Relaxed structures: amorphous Si71B24P5 oxide

A learned potential made each cell by melting and quenching, and DFT then relaxed it at 0 K.

A cell of the glass, with its volume free (B8O65P2Si24), relaxed in r2SCAN+rVV10:
99
Lattice="11.2045 0 0 0 11.2045 0 0 0 11.2045" pbc="T T T"
Si 0.651 7.865 0.001
O 7.926 0.235 0.069
O 10.932 3.793 0.192
O 5.273 5.948 0.292
O 4.36 8.226 0.364
O 8.721 9.261 0.423
O 7.645 4.689 0.65
Si 11.066 5.253 0.915
B 1.643 1.467 0.998
B 3.277 3.288 1.084
P 4.309 6.825 1.117
O 9.658 5.918 1.21
O 2.948 6.326 1.261
O 11.192 8.314 1.385
Si 8.594 10.639 1.382
O 2.399 2.388 1.632
O 1.256 0.335 1.651
B 8.373 5.485 1.68
O 4.412 3.584 1.793
O 7.566 6.682 1.985
O 9.93 0.061 2.078
O 0.776 5.006 2.251
O 5.011 7.158 2.463
O 7.523 10.291 2.522
B 5.148 2.798 2.644
Si 0.205 11.173 2.807
O 6.412 3.154 2.936
O 8.574 4.654 2.89
Si 10.908 8.348 2.983
Si 6.487 6.878 3.133
O 4.656 1.642 3.197
O 9.365 8.606 3.388
O 0.478 9.709 3.407
Si 1.125 5.69 3.672
Si 7.308 4.225 3.751
O 0.306 7.09 3.757
Si 7.956 9.31 3.759
O 2.69 5.98 4.008
O 6.827 8.194 4.032
O 0.534 0.92 4.096
O 6.369 5.546 4.058
Si 4.631 1.315 4.78
O 0.627 4.734 4.898
O 8.081 10.332 5.006
O 3.05 1.234 5.106
B 3.448 5.957 5.137
O 5.504 11.185 5.149
O 7.694 3.521 5.16
Si 1.564 0.686 5.321
O 5.291 2.505 5.671
O 3.963 7.12 5.689
O 3.636 4.763 5.836
Si 6.931 10.987 5.936
O 1.755 10.357 6.001
Si 6.804 2.73 6.249
O 7.39 1.229 6.523
Si 0.401 4.544 6.467
O 0.9 1.228 6.752
O 10.269 3.67 6.86
O 5.941 6.131 7.072
O 6.791 9.888 7.116
Si 4.563 6.956 7.208
O 1.691 4.028 7.296
O 11.069 5.862 7.343
Si 3.195 4.581 7.407
Si 1.272 10.983 7.429
O 8.448 5.654 7.503
O 6.77 3.632 7.595
Si 9.816 4.917 7.857
Si 6.953 5.222 7.923
O 3.447 6.08 8.033
O 4.842 8.317 8.031
O 11.195 10.106 7.991
Si 5.771 9.604 8.31
O 3.977 3.569 8.388
O 4.804 10.887 8.397
O 2.243 11.138 8.685
O 9.062 10.03 9.148
O 9.826 4.406 9.39
P 10.573 9.923 9.376
Si 3.663 0.077 9.464
O 6.782 5.581 9.474
O 6.616 9.486 9.71
O 10.399 2.112 9.826
Si 4.221 3.126 9.926
O 4.013 1.526 10.009
O 10.938 8.574 9.96
B 10.388 3.468 10.2
B 0.086 1.244 10.339
O 11.036 11.048 10.307
Si 7.952 10.027 10.396
O 5.69 3.508 10.465
O 3.682 10.263 10.705
O 1.249 1.626 10.897
Si 6.407 4.91 10.903
O 2.058 8.582 10.935
O 3.147 3.729 10.991
O 0.579 6.28 11.041
B 3.338 8.998 11.081

A cell of the glass, with its volume free (B9O66PSi25), relaxed in r2SCAN+rVV10:
101
Lattice="11.4491 0 0 0 11.4491 0 0 0 11.4491" pbc="T T T"
O 4.77 3.795 0.237
Si 6.265 9.198 0.161
O 5.222 7.955 0.382
Si 10.925 11.383 0.455
O 1.109 0.106 0.624
O 3.403 10.621 0.619
O 7.886 1.821 0.927
O 10.581 9.927 1.1
O 10.163 1.121 1.22
B 9.205 2.094 1.217
O 9.574 3.37 1.53
O 6.717 9.862 1.539
P 2.162 10.794 1.528
O 1.602 9.306 1.593
Si 4.768 4.045 1.819
O 11.15 7.463 2.073
Si 0.056 9.029 2.103
O 5.887 0.535 2.174
Si 6.873 1.794 2.207
O 5.189 5.584 2.153
O 5.961 3.103 2.375
O 3.228 3.756 2.382
O 10.634 5.214 2.431
B 5.955 10.649 2.382
B 10.05 3.997 2.643
O 2.427 11.44 2.8
B 10.909 6.432 2.966
O 5.369 7.811 2.989
B 5.307 6.459 3.187
O 7.918 1.629 3.438
O 5.263 10.133 3.431
O -0.001 9.622 3.586
B 4.991 8.847 3.797
O 9.893 3.414 3.88
Si 2.943 4.025 3.97
O 3.029 5.645 4.18
O 10.928 6.641 4.307
Si 8.719 2.49 4.537
O 5.342 6.053 4.516
O 4.317 3.414 4.565
O 1.745 3.478 4.964
B 4.093 5.959 5.039
O 4.282 8.65 4.951
Si 0.506 9.907 5.089
O 7.65 3.495 5.188
O 2.096 10.06 5.292
O 11.281 11.29 5.53
O 9.264 1.461 5.639
O 5.255 1.294 5.698
Si 11.232 7.072 5.827
O 6.667 10.483 5.923
Si 4.584 2.73 5.978
O 11.361 8.68 5.975
Si 3.401 9.489 6.046
O 8.003 8.083 6.184
B 1.927 3.142 6.316
O 1.199 6.457 6.282
Si 10.015 0.267 6.409
O 3.852 6.083 6.362
Si 5.62 0.044 6.646
Si 7.154 3.971 6.637
O 3.143 2.621 6.728
O 9.079 10.44 6.739
O 5.567 3.701 6.806
O 7.55 5.512 6.762
O 10.035 6.518 6.768
Si 7.723 9.581 6.756
O 4.259 10.62 6.839
Si 2.576 6.814 7.043
Si 8.472 6.782 7.072
O 2.879 8.395 7.116
O 0.974 3.35 7.29
O 10.565 0.78 7.816
O 7.824 3.021 7.763
O 6.313 0.732 7.969
O 7.053 9.356 8.224
O 2.48 6.219 8.509
Si 7.195 1.884 8.744
O 8.219 7.101 8.651
Si 0.954 3.004 8.911
O 1.795 1.633 9.094
O 4.118 4.139 9.213
Si 7.076 8.082 9.242
Si 10.129 1.226 9.289
O 5.598 7.353 9.357
O 8.516 1.28 9.456
O 10.909 2.658 9.479
O 3.066 11.17 9.509
B 2.89 1.073 9.641
Si 2.908 5.149 9.608
O 6.239 2.616 9.816
O 1.59 4.209 9.822
O 3.403 8.686 10.151
O 10.623 0.088 10.336
O 3.829 1.764 10.347
Si 4.765 3.074 10.257
Si 4.412 7.452 10.512
Si 3.828 10.2 10.534
O 7.494 8.627 10.719
O 5.45 10.273 10.652
O 3.527 6.12 10.775

A cell of the glass, with its volume free (B8O65P2Si24), relaxed in r2SCAN+rVV10:
99
Lattice="11.2358 0 0 0 11.2358 0 0 0 11.2358" pbc="T T T"
Si 3.891 1.285 0.06
Si 2.611 9.733 0.076
Si 7.257 5.206 0.414
O 8.863 5.549 0.467
O 1.078 9.552 0.521
O 2.996 2.508 0.645
B 7.309 2.463 0.87
O 11.042 6.777 0.943
O 6.002 9.19 0.906
O 2.859 5.109 0.953
O 7.103 3.77 1.136
O 4.932 0.857 1.2
O 6.316 6.174 1.296
O 3.613 9.287 1.266
P 9.997 5.929 1.485
B 4.855 8.846 1.59
O 7.302 1.53 1.904
Si 0.347 9.824 1.91
O 10.006 9.418 2.005
O 10.517 4.544 2.054
O 0.47 0.196 2.185
Si 5.828 1.187 2.49
Si 2.801 5.31 2.553
O 9.174 6.555 2.65
O 4.934 7.967 2.618
Si 5.604 6.506 2.731
O 2.036 6.678 2.859
O 1.779 4.134 3.142
O 4.37 5.465 3.059
O 1.086 9.099 3.149
B 9.328 9.821 3.147
O 5.287 2.506 3.277
Si 0.149 3.927 3.325
Si 10.989 0.74 3.535
O 10.952 2.365 3.465
O 5.724 11.179 3.526
O 8.478 8.898 3.744
O 9.595 11.087 3.655
O 6.818 6.68 3.822
Si 8.34 7.272 3.854
Si 1.589 7.786 3.911
B 5.147 2.51 4.637
O 10.871 4.739 4.625
B 5.035 0.09 4.718
O 0.678 0.288 4.791
O 2.867 8.138 4.812
O 0.397 7.249 4.862
O 9.081 6.712 5.186
O 4.934 1.33 5.313
O 5.214 3.699 5.289
O 4.391 10.278 5.254
Si 10.594 6.138 5.396
Si 3.401 9.198 5.887
O 8.267 11.172 6.088
Si 0.747 10.895 6.265
O 2.055 9.949 6.485
O 10.574 10.083 6.609
Si 4.914 4.135 6.804
O 4.288 5.638 6.792
O 4.343 8.332 6.89
O 10.807 5.882 6.971
P 9.122 10.558 7.081
O 0.743 0.923 7.248
O 3.938 3.034 7.462
Si 4.798 6.95 7.607
O 8.523 9.265 7.749
O 6.197 4.114 7.784
O 6.404 6.705 7.884
O 8.556 4.997 8.064
O 9.404 0.26 8.329
Si 9.957 5.753 8.33
Si 7.032 5.302 8.483
Si 0.826 1.528 8.722
O 11.219 2.908 8.814
O 9.53 7.163 8.927
O 2.351 1.792 9.027
Si 3.655 2.715 8.999
O 4.07 7.056 9.054
Si 8.923 8.577 9.197
O 10.848 5.108 9.494
B 3.987 8.297 9.609
B 0.184 3.915 9.725
O 5.096 9.119 9.699
O 0.285 0.486 9.843
O 3.323 4.101 9.796
O 10.098 9.476 9.845
Si 10.064 11.076 9.792
O 4.655 1.843 9.949
O 6.851 5.268 10.097
O 2.786 8.734 10.054
O 7.633 8.505 10.163
O 6.819 10.999 10.371
Si 6.389 9.452 10.594
B 7.748 0.696 10.7
O 7.418 2.024 10.829
O 2.979 0.013 10.945
O 9.072 0.402 10.917
O 0.939 3.747 10.853
Si 2.509 3.902 11.197

A cell of the glass, with its volume free (B9O66PSi25), relaxed in r2SCAN+rVV10:
101
Lattice="11.4415 0 0 0 11.4415 0 0 0 11.4415" pbc="T T T"
O 1.828 7.851 0.187
O 4.879 0.051 0.331
Si 4.516 4.348 0.278
O 7.541 2.287 0.47
O 8.915 5.665 1.091
O 10.661 3.249 1.428
B 1.749 7.807 1.546
Si 5.161 0.022 1.91
O 4.664 4.592 1.861
Si 7.422 1.852 2.019
O 0.603 7.377 2.14
O 6.707 0.403 2.156
B 8.681 6.352 2.229
O 0.05 0.955 2.34
O 2.832 8.193 2.299
O 4.726 10.036 2.509
O 2.147 10.698 2.508
O 4.279 1.2 2.563
O 8.905 1.638 2.583
Si 10.427 2.161 2.595
O 6.581 2.993 2.835
O 7.431 6.177 2.782
O 9.562 7.159 2.866
Si 3.256 9.576 3.001
Si 5.326 3.968 3.193
Si 1.215 0.349 3.282
Si 11.072 7.271 3.422
O 2.098 1.573 3.886
Si 3.701 1.731 3.969
O 10.634 2.788 4.061
O 4.175 3.261 4.079
O 5.795 5.157 4.186
P 6.701 6.423 4.155
O 11.382 5.911 4.254
O 6.029 7.699 4.294
O 11.16 8.565 4.391
O 0.534 11.057 4.525
O 3.236 9.473 4.594
O 4.329 0.876 5.181
O 7.75 6.104 5.286
Si 0.114 9.774 5.393
Si 10.21 2.986 5.603
O 8.762 3.719 5.751
Si 0.331 5.536 5.782
O 1.902 5.781 5.971
O 11.331 4.025 6.178
Si 2.942 9.332 6.172
O 10.362 10.323 6.318
O 10.096 1.561 6.353
O 1.333 9.355 6.364
Si 8.04 4.98 6.451
O 4.376 5.463 6.561
O 11.057 6.623 6.748
O 3.435 7.901 6.71
Si 4.211 0.621 6.772
Si 3.066 6.346 6.913
O 3.648 10.55 6.971
Si 10.067 0.191 7.219
O 6.716 4.498 7.225
O 3.19 1.72 7.412
O 5.681 0.795 7.458
O 8.984 5.733 7.518
B 9.946 6.711 7.509
Si 5.241 4.833 7.77
O 8.643 11.256 7.907
O 4.487 3.51 8.321
O 9.796 7.825 8.274
B 3.381 2.681 8.375
O 11.105 0.416 8.455
O 2.716 6.103 8.504
O 5.258 5.986 8.949
Si 6.02 0.958 9.036
O 2.411 2.878 9.331
O 6.861 2.304 9.389
B 9.053 7.926 9.417
Si 8.32 10.678 9.402
O 4.526 1.007 9.687
Si 3.84 6.406 9.659
O 8.402 9.089 9.675
O 6.796 11.127 9.657
Si 10.828 0.598 10.05
O 3.671 7.958 10.076
O 8.373 4.275 10.305
O 9.003 6.884 10.293
O 9.379 11.397 10.405
O 10.788 2.161 10.456
O 2.513 9.881 10.611
B 2.496 3.049 10.685
Si 7.191 3.248 10.665
O 10.771 4.861 10.827
B 2.666 8.552 10.788
O 0.506 11.175 10.834
B 4.027 0.593 10.883
B 1.855 11.045 10.864
Si 9.264 5.455 10.969
O 3.694 5.553 11.024
O 2.656 0.687 11.087
O 5.975 4.21 11.082
O 3.709 3 11.361
O 1.426 3.406 11.438
Si 11.268 3.41 11.371
